Relaxed structures from a DFT study of an O vacancy holding one H in amorphous In-Ga oxide (In:Ga = 1:2)

They can include metastable forms and reference structures, such as a clean host or a free molecule. Learned potentials proposed many of the starting structures, and made any amorphous part.

A periodic cell (Ga48HIn24O107, charge +1), relaxed in r2SCAN:
180
Lattice="13.1128 0 0 0 13.1128 0 0 0 13.1128" pbc="T T T"
O 1.991 11.107 0.321
O 12.543 12.619 0.272
Ga 2.027 7.167 0.434
In 7.08 5.114 0.498
In 11.702 10.717 0.466
O 10.878 4.182 0.627
O 8.261 3.353 0.673
In 12.96 4.005 0.739
O 3.432 5.991 0.665
O 11.405 7.32 0.685
In 9.393 7.866 0.795
O 7.737 9.116 0.802
Ga 1.276 12.827 0.779
O 2.942 3.043 0.92
O 5.86 0.865 0.961
O 4.761 8.805 1.121
In 11.332 0.983 1.237
In 3.967 10.956 1.194
Ga 4.254 1.783 1.351
O 3.29 0.155 1.613
O 10.139 9.919 1.587
O 13.071 2.088 1.718
O 1.138 8.03 1.803
In 8.301 10.988 1.785
Ga 9.583 3.912 2.001
Ga 12.629 7.133 2.062
In 3.773 4.668 2.262
O 8.287 5.334 2.291
O 0.04 5.377 2.261
O 5.708 5.833 2.271
O 5.787 11.309 2.359
O 10.176 2.236 2.529
Ga 4.919 7.591 2.526
O 8.083 13.014 2.547
Ga 6.285 0.025 2.558
O 12.504 10.303 2.569
O 0.884 12.812 2.654
O 4.838 2.928 2.773
O 10.871 12.598 2.757
O 9.545 7.811 2.898
O 3.071 10.702 3.083
Ga 10.877 9.189 3.235
In 1.296 9.622 3.237
O 3.438 6.986 3.378
Ga 0.353 1.566 3.471
Ga 6.858 5.146 3.648
Ga 12.469 11.985 3.56
In 2.987 12.824 3.634
O 10.349 4.81 3.7
O 12.089 7.793 3.702
In 9.523 0.729 3.839
O 2.406 4.273 3.763
Ga 0.657 4.732 3.807
O 5.97 8.504 3.802
O 7.948 10.335 3.776
O 5.196 0.576 3.936
Ga 6.112 10.368 3.938
Ga 9.355 6.377 3.954
O 12.832 3.215 4.231
O 7.16 3.433 4.235
O 2.037 1.539 4.3
Ga 5.627 2.337 4.469
H 7.877 6.176 4.613
O 12.514 0.472 4.671
Ga 11.135 3.548 4.844
O 10.507 10.014 4.861
O 0.307 11.079 4.962
Ga 2.671 3.018 5.092
O 5.665 5.873 5.066
O 0.648 5.976 5.111
Ga 3.058 7.486 5.096
O 1.674 8.648 5.053
Ga 8.952 11.011 5.131
O 9.983 2.211 5.329
O 8.459 12.747 5.31
Ga 6.095 7.64 5.468
O 5.767 11.3 5.509
O 4.407 3.301 5.601
In 11.942 6.709 5.675
O 9.873 7.102 5.731
O 2.739 12.465 5.659
O 4.479 8.342 6.007
O 6.607 1.662 6.12
In 8.26 2.919 6.091
In 0.696 12.857 6.19
O 11.472 4.631 6.295
Ga 4.582 5.045 6.307
O 3.009 6.047 6.311
Ga 4.161 11.641 6.44
Ga 6.805 12.911 6.403
Ga 10.208 8.883 6.521
In 0.604 9.684 6.496
O 1.676 3.576 6.57
Ga 1.344 5.379 6.732
O 7.249 7.851 6.837
O 12.008 8.512 6.835
O 8.892 10.247 6.825
O 7.62 4.597 7.057
O 3.36 10.331 7.441
O 5.046 12.92 7.407
O 0.184 1.191 7.62
O 10.947 12.672 7.614
O 13.039 6.135 7.691
In 8.593 6.295 7.72
Ga 4.513 8.877 7.805
O 0.841 11.412 7.827
O 7.796 12.502 7.898
O 4.989 4.855 8.046
Ga 7.681 9.334 8.026
Ga 1.329 2.534 8.126
Ga 11.812 4.441 8.121
O 9.436 8.149 8.212
O 1.325 8.8 8.312
In 6.338 3.359 8.378
O 5.957 9.872 8.39
Ga 9.511 11.755 8.435
Ga 11.622 0.991 8.471
O 8.222 2.396 8.543
O 11.056 2.707 8.592
O 2.887 1.926 8.676
O 10.093 5.097 8.733
O 4.359 7.327 8.72
Ga 4.18 0.717 8.756
O 0.364 3.89 8.948
Ga 0.051 7.593 8.864
O 10.944 10.443 8.95
Ga 2.196 10.464 8.953
Ga 9.524 3.42 9.327
O 5.622 1.684 9.444
In 12.579 11.496 9.439
O 8.521 10.267 9.455
In 7.472 0.594 9.566
Ga 5.488 5.97 9.553
O 7.301 6.641 9.572
Ga 10.175 8.966 9.75
O 3.705 12.439 9.925
O 11.791 8.034 9.995
O 3.528 9.649 9.983
O 9.363 12.97 9.996
O 12.056 0.237 10.205
O 1.125 6.753 10.182
O 6.177 4.206 10.3
In 3.013 7.658 10.329
In 5.24 10.778 10.254
O 1.141 10.835 10.481
O 6.63 12.221 10.773
In 0.779 4.754 10.87
O 4.435 6.338 11.056
O 9.429 3.457 11.161
O 11.803 5.392 11.19
Ga 7.964 7.082 11.229
Ga 5.643 2.753 11.343
O 2.797 4.054 11.31
Ga 10.61 12.953 11.343
O 9.223 8.491 11.359
O 6.381 9.494 11.471
In 8.269 10.621 11.515
O 7.145 1.56 11.694
Ga 3.476 13.071 11.658
O 4.21 1.683 11.923
In 12.392 7.343 11.897
O 10.381 11.22 11.954
Ga 10.344 4.816 12.085
Ga 1.385 9.978 12.113
O 0.506 3.1 12.159
O 2.412 8.432 12.246
Ga 2.307 2.529 12.341
Ga 4.022 5.051 12.258
O 1.913 0.639 12.361
Ga 8.706 2.249 12.433
O 9 6.044 12.488
O 12.813 9.362 12.473
O 4.663 11.884 12.506
Ga 6.367 12.943 12.548
O 10.111 1.076 12.643
O 6.646 6.915 12.57
O 0.73 6.032 12.836
O 5.432 4.003 12.867
Ga 6.172 8.638 13.056
O 7.761 11.877 13.111

A periodic cell (Ga48HIn24O107, charge +1), relaxed in HSE06:
180
Lattice="13.1128 0 0 0 13.1128 0 0 0 13.1128" pbc="T T T"
O 2.001 11.117 0.29
O 12.528 12.603 0.287
Ga 2.024 7.173 0.423
In 7.069 5.124 0.501
In 11.698 10.703 0.466
O 8.26 3.379 0.64
O 10.864 4.2 0.634
In 12.925 3.983 0.745
O 3.409 5.977 0.663
O 11.402 7.341 0.682
In 9.395 7.853 0.812
O 7.756 9.099 0.806
Ga 1.261 12.812 0.765
O 2.957 3.026 0.927
O 5.864 0.858 0.959
O 4.781 8.812 1.133
In 11.314 0.964 1.246
In 3.96 10.969 1.199
Ga 4.259 1.768 1.376
O 3.308 0.142 1.622
O 10.147 9.922 1.6
O 13.027 2.086 1.722
O 1.135 8.028 1.794
In 8.303 10.97 1.779
Ga 9.56 3.906 1.994
Ga 12.632 7.126 2.047
In 3.773 4.652 2.241
O 0.049 5.371 2.236
O 8.261 5.323 2.287
O 5.685 5.846 2.285
O 5.766 11.305 2.374
O 10.126 2.216 2.498
O 8.079 12.985 2.548
Ga 6.283 0.011 2.551
Ga 4.917 7.611 2.55
O 12.514 10.304 2.579
O 0.886 12.824 2.637
O 4.843 2.936 2.769
O 10.887 12.619 2.788
O 9.55 7.797 2.895
O 3.032 10.713 3.062
Ga 10.885 9.18 3.234
In 1.295 9.6 3.234
O 3.433 7.042 3.398
Ga 0.36 1.574 3.465
Ga 6.839 5.16 3.648
Ga 12.488 11.993 3.562
In 2.968 12.825 3.626
O 10.328 4.796 3.691
O 12.084 7.775 3.685
In 9.503 0.726 3.83
O 2.412 4.301 3.753
Ga 0.66 4.741 3.789
O 5.961 8.517 3.836
O 7.944 10.341 3.767
O 5.195 0.588 3.912
Ga 6.115 10.378 3.949
Ga 9.353 6.368 3.952
O 2.061 1.569 4.242
O 12.827 3.228 4.208
O 7.137 3.452 4.241
Ga 5.62 2.336 4.464
H 7.869 6.184 4.613
O 12.562 0.477 4.678
Ga 11.134 3.552 4.838
O 10.493 9.993 4.852
O 0.296 11.086 4.973
Ga 2.671 3.033 5.073
O 5.671 5.883 5.087
O 0.633 5.968 5.103
Ga 3.06 7.506 5.119
O 1.665 8.658 5.058
Ga 8.953 11.002 5.124
O 9.958 2.23 5.298
O 8.473 12.735 5.303
Ga 6.088 7.645 5.496
O 5.763 11.322 5.508
O 4.402 3.308 5.59
O 2.737 12.488 5.649
In 11.94 6.704 5.675
O 9.876 7.083 5.719
O 4.476 8.339 6.044
O 6.625 1.651 6.088
In 8.241 2.933 6.061
In 0.701 12.846 6.201
O 11.486 4.625 6.288
Ga 4.578 5.043 6.31
O 3.004 6.042 6.308
Ga 4.158 11.668 6.441
Ga 6.816 12.913 6.403
Ga 10.185 8.859 6.499
In 0.562 9.675 6.48
O 1.674 3.571 6.56
Ga 1.34 5.374 6.715
O 11.985 8.505 6.805
O 8.885 10.225 6.809
O 7.255 7.847 6.854
O 7.658 4.581 7.084
O 3.371 10.354 7.441
O 5.047 12.937 7.406
O 0.2 1.175 7.635
O 10.955 12.663 7.647
O 13.045 6.129 7.683
In 8.59 6.292 7.747
Ga 4.508 8.892 7.837
O 0.824 11.393 7.815
O 7.81 12.514 7.896
O 5.026 4.856 8.037
Ga 7.68 9.344 8.022
Ga 1.334 2.536 8.125
Ga 11.817 4.431 8.113
O 9.444 8.14 8.207
O 1.308 8.794 8.278
In 6.367 3.374 8.413
O 5.961 9.871 8.411
Ga 11.639 0.987 8.483
Ga 9.514 11.758 8.461
O 8.222 2.393 8.577
O 11.064 2.697 8.587
O 2.885 1.915 8.668
O 10.104 5.084 8.725
O 4.367 7.327 8.732
Ga 4.191 0.726 8.768
Ga 0.08 7.566 8.873
Ga 2.179 10.429 8.925
O 0.362 3.886 8.952
O 10.947 10.448 8.993
Ga 9.539 3.411 9.326
O 5.638 1.691 9.439
O 8.522 10.274 9.442
In 12.585 11.498 9.43
In 7.469 0.587 9.566
Ga 5.49 5.97 9.555
O 7.309 6.618 9.587
Ga 10.192 8.948 9.737
O 3.537 9.636 9.945
O 3.732 12.455 9.948
O 11.816 8.02 9.992
O 9.351 12.96 10.016
O 12.05 0.218 10.213
O 1.173 6.729 10.154
O 6.16 4.205 10.316
In 3.034 7.653 10.342
In 5.235 10.782 10.263
O 1.14 10.81 10.456
O 6.628 12.222 10.775
In 0.776 4.76 10.878
O 4.444 6.336 11.062
O 9.445 3.462 11.159
O 11.805 5.398 11.206
Ga 7.971 7.088 11.234
O 2.787 4.062 11.324
O 9.22 8.497 11.328
Ga 5.65 2.75 11.359
Ga 10.604 12.945 11.352
O 6.379 9.512 11.487
In 8.272 10.622 11.497
O 7.149 1.559 11.701
Ga 3.486 13.082 11.673
O 4.207 1.696 11.913
In 12.378 7.349 11.904
O 10.364 11.225 11.982
Ga 10.339 4.825 12.088
Ga 1.383 9.979 12.1
O 0.516 3.123 12.178
O 2.415 8.44 12.238
Ga 4.02 5.051 12.257
O 1.922 0.648 12.377
Ga 8.712 2.255 12.422
Ga 2.314 2.536 12.354
O 9.013 6.066 12.492
O 12.814 9.369 12.47
O 4.665 11.892 12.52
O 10.114 1.08 12.643
O 6.66 6.921 12.576
Ga 6.373 12.93 12.552
O 0.72 6.069 12.816
O 5.433 4.019 12.872
Ga 6.185 8.643 13.065
O 7.749 11.843 13.111

A periodic cell (Ga48In24O108), relaxed in r2SCAN:
180
Lattice="13.1128 0 0 0 13.1128 0 0 0 13.1128" pbc="T T T"
O 2.005 11.09 0.279
O 12.553 12.61 0.258
Ga 2.022 7.128 0.413
In 11.712 10.708 0.437
In 7.074 5.087 0.49
O 8.264 3.325 0.633
O 10.882 4.156 0.615
O 3.412 5.946 0.64
In 12.966 3.986 0.727
O 11.432 7.296 0.66
In 9.42 7.846 0.772
O 7.741 9.067 0.81
Ga 1.29 12.801 0.769
O 2.933 3.021 0.901
O 5.846 0.839 0.964
O 4.744 8.771 1.056
In 11.332 0.971 1.224
In 3.967 10.901 1.169
Ga 4.236 1.762 1.355
O 3.264 0.137 1.603
O 10.147 9.926 1.561
O 13.068 2.074 1.723
O 1.133 8.005 1.767
In 8.291 10.947 1.785
Ga 9.566 3.908 1.988
Ga 12.631 7.109 2.057
O 5.679 5.8 2.203
In 3.756 4.669 2.28
O 0.032 5.349 2.264
O 8.276 5.292 2.259
O 5.781 11.265 2.356
O 10.157 2.221 2.51
Ga 4.901 7.559 2.476
O 12.524 10.29 2.539
O 0.875 12.795 2.645
O 8.069 12.973 2.554
Ga 6.27 13.094 2.554
O 10.881 12.589 2.744
O 4.784 2.898 2.79
O 9.688 7.79 2.849
O 3.048 10.662 3.044
Ga 10.934 9.2 3.212
O 3.393 6.951 3.3
In 1.295 9.539 3.256
Ga 0.33 1.523 3.474
Ga 6.795 5.125 3.628
Ga 12.476 11.946 3.552
In 2.984 12.769 3.622
O 10.343 4.82 3.7
O 12.195 7.834 3.706
O 5.932 8.466 3.731
In 9.521 0.708 3.826
O 2.381 4.196 3.758
Ga 0.638 4.682 3.807
O 7.95 10.275 3.774
O 5.162 0.534 3.917
Ga 6.104 10.295 3.932
Ga 9.397 6.429 3.978
O 12.805 3.171 4.234
O 7.11 3.393 4.197
O 1.989 1.455 4.365
Ga 5.587 2.295 4.47
O 7.715 6.374 4.619
O 12.5 0.414 4.677
Ga 11.111 3.553 4.838
O 10.549 10.023 4.841
O 0.352 11.023 4.936
O 5.385 5.763 4.964
Ga 2.647 2.956 5.099
O 0.661 5.937 5.095
Ga 3.185 7.412 5.071
O 1.792 8.598 5.063
Ga 8.967 10.969 5.109
O 9.956 2.212 5.312
Ga 6.294 7.425 5.339
O 8.485 12.706 5.298
O 5.791 11.266 5.494
O 2.768 12.375 5.646
O 4.368 3.188 5.662
In 11.996 6.73 5.673
O 9.966 7.151 5.741
O 4.638 8.237 5.929
In 8.213 2.94 6.019
O 6.618 1.61 6.079
In 0.736 12.831 6.16
O 11.487 4.63 6.281
Ga 4.524 4.968 6.336
O 2.99 6.042 6.368
Ga 4.194 11.579 6.447
Ga 6.826 12.873 6.381
Ga 10.292 8.903 6.547
In 0.744 9.653 6.493
O 1.656 3.554 6.565
Ga 1.336 5.36 6.73
O 12.099 8.539 6.846
O 8.926 10.223 6.815
O 7.19 7.815 6.926
O 7.6 4.563 7.08
O 3.425 10.238 7.447
O 5.058 12.883 7.398
O 0.19 1.157 7.598
O 10.97 12.639 7.605
O 13.035 6.126 7.685
In 8.588 6.297 7.664
Ga 4.659 8.793 7.679
O 0.917 11.393 7.802
O 7.809 12.473 7.884
Ga 7.711 9.302 8.016
Ga 1.32 2.51 8.115
Ga 11.804 4.433 8.104
O 4.967 4.821 8.073
O 9.483 8.13 8.207
O 1.382 8.776 8.35
Ga 11.625 0.979 8.444
In 6.346 3.344 8.394
O 5.989 9.878 8.371
Ga 9.521 11.729 8.42
O 8.216 2.362 8.553
O 11.052 2.691 8.563
Ga 4.183 0.693 8.734
O 2.876 1.888 8.658
O 10.081 5.082 8.7
O 4.418 7.354 8.739
O 0.355 3.867 8.934
Ga 0.068 7.589 8.852
O 10.961 10.421 8.931
Ga 2.259 10.449 8.972
Ga 9.517 3.406 9.298
O 5.621 1.657 9.43
O 8.542 10.243 9.447
In 12.602 11.49 9.369
In 7.473 0.565 9.552
Ga 5.504 5.956 9.556
O 7.323 6.601 9.57
Ga 10.194 8.949 9.75
O 3.707 12.411 9.899
O 11.812 8.022 9.988
O 9.372 12.946 9.978
O 3.506 9.678 10.117
O 12.069 0.221 10.172
O 1.135 6.719 10.165
In 5.263 10.737 10.226
O 6.192 4.18 10.314
In 3.019 7.656 10.293
O 1.131 10.836 10.455
O 6.638 12.192 10.764
In 0.78 4.725 10.856
O 4.413 6.3 11.036
O 9.447 3.432 11.136
O 11.805 5.371 11.164
Ga 7.988 7.054 11.216
Ga 5.646 2.724 11.345
O 2.793 4.011 11.286
Ga 10.632 12.935 11.314
O 9.242 8.474 11.359
O 6.414 9.47 11.456
In 8.283 10.612 11.503
Ga 3.478 13.034 11.638
O 7.148 1.524 11.685
O 4.214 1.646 11.902
In 12.417 7.32 11.881
O 10.388 11.206 11.93
O 0.5 3.068 12.147
Ga 10.354 4.791 12.071
Ga 1.395 9.958 12.073
Ga 4.013 5.011 12.241
O 2.374 8.384 12.22
O 1.914 0.61 12.336
Ga 2.304 2.495 12.326
Ga 8.717 2.225 12.402
O 12.818 9.351 12.446
O 9.022 6.027 12.474
O 6.652 6.881 12.538
O 4.67 11.867 12.502
Ga 6.363 12.919 12.545
O 10.124 1.052 12.618
O 0.725 5.981 12.825
O 5.424 3.967 12.858
Ga 6.188 8.602 13.033
O 7.755 11.847 13.111

A periodic cell (Ga48HIn24O107, charge -1), relaxed in r2SCAN:
180
Lattice="13.1128 0 0 0 13.1128 0 0 0 13.1128" pbc="T T T"
O 12.526 12.582 0.032
O 10.977 3.933 0.138
Ga 6.387 8.585 0.082
O 7.722 11.847 0.084
Ga 1.761 6.889 0.244
O 1.944 10.963 0.31
In 11.666 10.709 0.439
O 8.179 3.268 0.605
In 13.007 3.895 0.602
O 3.096 5.677 0.588
In 7.035 5.059 0.682
Ga 1.196 12.665 0.731
O 11.158 7.28 0.829
O 3.049 2.696 0.929
In 11.324 0.951 1.061
O 4.814 8.789 1.063
O 5.666 0.743 1.226
O 7.73 9.14 1.163
In 9.124 7.608 1.316
In 3.909 10.871 1.289
Ga 9.688 3.87 1.54
O 10.177 9.773 1.54
Ga 3.955 1.312 1.74
O 13.006 2.081 1.685
O 0.982 7.608 1.706
O 8.847 5.502 1.778
In 8.604 11.14 1.834
O 3 12.866 1.851
Ga 12.415 6.93 2.071
In 3.544 4.312 2.215
O 6.066 6.263 2.221
O 12.675 5.135 2.256
O 10.7 12.446 2.272
O 10.214 2.319 2.357
O 12.602 10.234 2.442
O 8.171 0.006 2.531
O 0.479 12.803 2.539
Ga 4.907 7.73 2.59
O 5.635 11.33 2.589
Ga 6.392 13.057 2.759
O 2.785 10.352 2.986
In 1.212 9.089 3.136
Ga 10.977 9.258 3.191
O 9.726 7.847 3.307
O 3.358 7.282 3.445
Ga 0.037 1.478 3.474
O 4.061 2.006 3.47
O 1.956 3.803 3.454
Ga 5.573 4.982 3.535
Ga 12.129 11.808 3.459
O 12.331 7.952 3.636
In 9.685 0.854 3.82
Ga 0.338 4.52 3.785
O 8.073 10.402 3.771
In 2.176 12.272 3.802
O 6.707 3.542 3.914
O 5.99 8.507 3.913
Ga 6.25 10.328 4.023
O 12.458 3.076 4.27
O 11.817 0.414 4.417
O 10.776 10.643 4.428
O 6.011 0.446 4.486
O 1.547 1.129 4.576
Ga 9.378 6.654 4.623
Ga 5.528 2.237 4.72
O 9.846 4.865 4.699
Ga 2.618 2.657 4.795
H 7.792 6.616 4.782
O 0.334 11.422 4.905
O 0.432 5.774 5.038
Ga 9.106 11.104 5.088
O 5.429 5.837 5.204
Ga 3.039 7.412 5.248
O 1.521 8.511 5.228
O 8.665 12.842 5.297
O 9.78 2.318 5.416
In 8.166 3.616 5.445
Ga 11.1 3.599 5.394
Ga 6.176 7.536 5.508
O 2.877 11.543 5.569
O 4.222 3.261 5.659
In 12.563 7.443 5.71
O 6.039 11.018 5.702
O 10.357 7.387 6.04
O 4.503 8.226 6.125
Ga 6.97 0.098 6.19
O 6.723 2.087 6.27
O 1.673 3.373 6.301
O 2.717 5.943 6.348
In 12.776 12.88 6.268
Ga 4.253 4.963 6.444
In 1.333 10.191 6.491
Ga 4.435 11.496 6.454
O 12.296 9.243 6.71
O 12.047 4.304 6.773
Ga 0.905 5.049 6.757
O 9.129 10.296 6.778
O 7.301 7.916 6.92
Ga 10.527 9.042 6.988
O 7.634 4.718 7.082
O 4.99 13.082 7.178
O 12.988 1.375 7.537
O 10.963 12.759 7.491
O 0.04 6.553 7.576
O 3.583 10.331 7.71
O 0.891 11.767 7.809
O 7.755 12.556 7.762
Ga 1.337 2.431 7.861
In 8.596 6.37 7.864
Ga 4.679 8.789 7.866
Ga 7.788 9.439 8.009
In 6.332 3.239 8.118
O 4.964 4.798 8.089
Ga 9.485 11.84 8.324
O 9.486 8.241 8.4
O 1.429 9.135 8.487
O 6.063 9.818 8.518
Ga 11.518 0.997 8.65
O 8.097 2.268 8.63
Ga 11.83 4.372 8.606
Ga 4.121 0.649 8.653
O 2.664 1.656 8.735
O 0.72 4.038 8.664
O 9.971 5.017 8.683
O 4.542 7.296 8.867
O 11.011 10.487 8.886
O 11.027 2.675 9.033
Ga 0.383 7.695 8.96
Ga 9.322 3.375 9.207
Ga 2.499 10.613 9.255
O 5.55 1.609 9.367
O 8.552 10.48 9.399
In 12.76 11.368 9.401
In 7.408 0.509 9.527
Ga 5.63 5.844 9.627
O 7.413 6.612 9.685
O 9.474 0.005 9.815
O 3.698 12.279 9.844
Ga 10.339 9.084 9.858
O 11.952 8.056 10
O 1.482 6.659 10.052
O 12.127 0.09 10.178
O 6.225 4.091 10.195
O 3.633 9.648 10.381
In 5.393 10.656 10.373
O 12.03 4.884 10.451
In 3.258 7.627 10.488
O 1.226 10.894 10.626
In 1.043 4.694 10.7
O 6.684 12.175 10.842
O 9.193 3.47 11.059
Ga 5.599 2.683 11.206
O 3.011 3.99 11.248
Ga 8.354 7.093 11.194
O 4.746 6.372 11.261
O 9.325 8.706 11.348
Ga 10.638 12.926 11.258
In 8.305 10.66 11.537
Ga 10.587 4.56 11.553
O 6.545 9.397 11.584
Ga 3.472 12.931 11.596
O 4.187 1.568 11.711
O 9.943 6.254 11.684
O 7.023 1.465 11.763
O 10.348 11.236 11.902
In 11.872 7.315 11.967
O 0.742 3.061 12.065
Ga 1.309 9.819 12.153
Ga 8.624 2.219 12.316
Ga 2.491 2.398 12.265
Ga 4.114 5.014 12.285
O 2.305 8.259 12.288
O 1.99 0.514 12.412
O 10.07 1.082 12.491
O 12.7 9.261 12.465
O 0.339 5.909 12.619
O 4.671 11.87 12.574
Ga 6.32 12.935 12.69
O 7.355 6.927 12.781
O 5.501 3.965 12.857

A periodic cell (Ga48HIn24O107, charge -1), relaxed in HSE06:
180
Lattice="13.1128 0 0 0 13.1128 0 0 0 13.1128" pbc="T T T"
O 10.967 3.962 0.14
Ga 6.403 8.589 0.083
O 7.708 11.812 0.073
O 12.527 12.577 0.057
Ga 1.755 6.888 0.24
O 1.957 10.97 0.301
In 11.658 10.718 0.442
O 8.166 3.287 0.582
In 12.984 3.893 0.604
O 3.081 5.669 0.579
In 7.023 5.072 0.672
Ga 1.2 12.661 0.741
O 11.162 7.302 0.838
O 3.072 2.693 0.936
In 11.322 0.952 1.063
O 4.839 8.803 1.074
O 5.671 0.731 1.237
O 7.75 9.104 1.172
In 9.136 7.59 1.341
In 3.91 10.886 1.303
Ga 9.668 3.866 1.525
O 10.179 9.807 1.555
O 12.981 2.089 1.693
O 0.988 7.635 1.693
Ga 3.965 1.309 1.754
O 8.838 5.503 1.758
In 8.569 11.107 1.827
O 3.009 12.867 1.871
Ga 12.43 6.946 2.067
In 3.546 4.317 2.208
O 12.721 5.157 2.238
O 6.067 6.261 2.219
O 10.187 2.316 2.337
O 10.718 12.49 2.306
O 12.6 10.25 2.445
O 0.491 12.812 2.546
O 8.175 13.079 2.529
Ga 4.924 7.735 2.592
O 5.633 11.327 2.605
Ga 6.399 13.05 2.765
O 2.762 10.368 2.975
In 1.203 9.106 3.129
Ga 10.984 9.272 3.191
O 9.749 7.845 3.307
O 3.38 7.291 3.448
Ga 0.04 1.483 3.481
O 4.077 2.01 3.476
O 1.97 3.82 3.457
Ga 5.574 4.988 3.537
Ga 12.137 11.824 3.462
O 12.346 7.969 3.628
In 9.693 0.846 3.8
Ga 0.348 4.526 3.775
O 8.068 10.403 3.777
In 2.168 12.279 3.814
O 6.707 3.555 3.933
O 5.992 8.507 3.929
Ga 6.249 10.326 4.036
O 12.456 3.094 4.252
O 11.834 0.426 4.437
O 10.777 10.649 4.429
O 6.038 0.463 4.488
O 1.566 1.145 4.551
Ga 9.391 6.658 4.626
Ga 5.532 2.246 4.725
O 9.844 4.87 4.705
Ga 2.625 2.668 4.789
H 7.805 6.607 4.783
O 0.33 11.433 4.912
O 0.406 5.77 5.038
Ga 9.108 11.107 5.082
O 5.438 5.84 5.205
Ga 3.04 7.418 5.241
O 1.526 8.526 5.217
O 8.676 12.845 5.283
O 9.771 2.329 5.377
In 8.169 3.625 5.443
Ga 11.099 3.603 5.379
Ga 6.169 7.538 5.519
O 2.871 11.531 5.568
O 4.222 3.267 5.657
In 12.586 7.461 5.704
O 6.021 11.017 5.702
O 10.394 7.394 6.009
O 4.5 8.217 6.138
Ga 6.994 0.123 6.183
O 6.724 2.097 6.277
O 1.67 3.374 6.3
O 2.717 5.938 6.321
In 12.742 12.858 6.28
Ga 4.253 4.969 6.436
In 1.328 10.196 6.49
Ga 4.427 11.505 6.457
Ga 0.889 5.042 6.746
O 12.292 9.242 6.721
O 12.041 4.287 6.775
O 9.133 10.286 6.765
O 7.315 7.904 6.918
Ga 10.52 9.026 6.954
O 7.656 4.7 7.094
O 4.976 13.082 7.186
O 12.993 1.353 7.539
O 10.953 12.754 7.513
O 0.06 6.558 7.557
O 3.587 10.338 7.72
O 0.846 11.752 7.796
O 7.763 12.573 7.751
Ga 1.333 2.427 7.853
In 8.579 6.354 7.892
Ga 4.666 8.787 7.874
Ga 7.789 9.435 7.993
In 6.329 3.234 8.124
O 4.986 4.804 8.069
Ga 9.48 11.836 8.343
O 9.5 8.227 8.379
O 1.444 9.123 8.478
O 6.064 9.794 8.52
Ga 11.822 4.344 8.604
Ga 4.112 0.641 8.662
Ga 11.533 0.991 8.653
O 2.656 1.642 8.715
O 8.075 2.269 8.666
O 0.709 4.023 8.665
O 9.966 5.007 8.688
O 4.535 7.294 8.872
O 11.008 10.497 8.942
O 11.008 2.657 9.012
Ga 0.403 7.679 8.952
Ga 9.317 3.369 9.212
Ga 2.509 10.587 9.267
O 5.545 1.6 9.365
O 8.53 10.483 9.372
In 12.76 11.373 9.411
In 7.388 0.496 9.517
Ga 5.619 5.838 9.627
O 7.412 6.596 9.698
Ga 10.372 9.039 9.834
O 9.44 13.097 9.838
O 3.69 12.274 9.86
O 1.496 6.639 10.042
O 11.979 8.034 10.008
O 12.105 0.081 10.185
O 6.194 4.081 10.189
O 12.029 4.844 10.444
O 3.654 9.631 10.376
In 5.407 10.639 10.365
In 3.254 7.618 10.487
O 1.223 10.868 10.613
In 1.034 4.684 10.696
O 6.669 12.171 10.835
O 9.201 3.472 11.06
Ga 5.597 2.672 11.207
Ga 8.361 7.099 11.197
O 2.99 3.987 11.256
O 4.725 6.36 11.251
O 9.325 8.713 11.307
Ga 10.616 12.932 11.264
Ga 10.586 4.572 11.549
In 8.317 10.665 11.506
O 6.56 9.412 11.594
Ga 3.477 12.935 11.607
O 4.176 1.574 11.704
O 9.962 6.272 11.67
O 7.018 1.456 11.773
O 10.327 11.26 11.937
In 11.881 7.333 11.983
O 0.746 3.078 12.089
Ga 1.305 9.822 12.161
Ga 8.617 2.223 12.309
Ga 2.488 2.401 12.282
Ga 4.102 5.006 12.279
O 2.285 8.254 12.271
O 1.998 0.517 12.432
O 10.072 1.097 12.495
O 12.692 9.281 12.468
O 0.325 5.928 12.61
O 4.669 11.883 12.593
Ga 6.322 12.92 12.695
O 5.501 3.98 12.848
O 7.348 6.925 12.765
